Relaxed structures from a DFT study of the gas-phase reaction Hf(CH3O)3Cp + SiF(OH)(OSiH3)2 → Hf(OSiF(OSiH3)2)(CH3O)3 + CpH; second reactant: a molecular model of a silanol beside a fluoride, surface modeled: silica

They can include metastable forms and fragments. Learned potentials proposed many of the starting structures.

A free molecule (3 C, 1 F, 15 H, 1 Hf, 6 O and 3 Si atoms, singlet), relaxed in ωB97X-D3(BJ):
29
pbc="F F F"
Hf 0.023 -0.915 0.431
C 1.69 -1.462 3.238
H 1.113 -2.035 3.985
H 1.904 -0.463 3.659
H 2.65 -1.981 3.071
O 0.975 -1.353 2.045
C 1.945 0.893 -1.575
H 2.065 0.322 -2.512
H 2.933 0.993 -1.095
H 1.58 1.902 -1.829
O 1.043 0.251 -0.719
C -0.92 -3.612 -1.24
H -1.486 -3.24 -2.112
H -1.581 -4.275 -0.656
H -0.069 -4.211 -1.608
O -0.47 -2.55 -0.453
O -1.589 0.177 0.842
Si -2.003 1.655 0.374
F -3.4 2.066 1.006
O -2.164 1.739 -1.238
Si -1.817 0.797 -2.53
H -1.501 -0.587 -2.084
H -0.655 1.346 -3.268
H -2.996 0.754 -3.428
O -0.914 2.755 0.859
Si 0.571 2.757 1.546
H 0.577 3.71 2.682
H 0.902 1.399 2.055
H 1.593 3.168 0.554

The reactants' complex (8 C, 1 F, 21 H, 1 Hf, 6 O and 3 Si atoms, singlet), relaxed in ωB97X-D3(BJ):
40
pbc="F F F"
Hf -0.103 -0.578 -0.612
C -0.754 -3.205 0.929
H -0.698 -3.547 1.977
H 0.074 -3.669 0.365
H -1.709 -3.565 0.502
O -0.674 -1.799 0.873
C 2.604 0.894 -1.489
H 3.483 1.311 -0.97
H 2.874 -0.078 -1.927
H 2.306 1.589 -2.294
O 1.549 0.719 -0.568
C 1.394 -2.737 -2.524
H 0.704 -2.638 -3.384
H 1.402 -3.797 -2.214
H 2.411 -2.479 -2.872
O 1.008 -1.917 -1.466
C -0.93 -0.068 -2.918
H -0.227 -0.186 -3.743
C -1.768 -1.085 -2.385
H -1.825 -2.116 -2.735
C -2.506 -0.526 -1.311
H -3.224 -1.048 -0.678
C -2.117 0.83 -1.172
H -2.497 1.531 -0.43
C -1.145 1.113 -2.168
H -0.637 2.067 -2.309
O -2.191 -0.092 2.222
H -1.76 -0.902 1.857
Si -1.181 1.159 2.276
F -2.022 2.474 1.97
O -0.082 0.959 1.05
Si 1.216 2.09 0.73
H 2.606 1.867 1.217
H 1.05 3.057 -0.393
H 0.741 2.992 1.857
O -0.443 1.315 3.692
Si 0.55 2.309 4.552
H 0.401 1.925 5.978
H 0.16 3.728 4.379
H 1.959 2.103 4.139
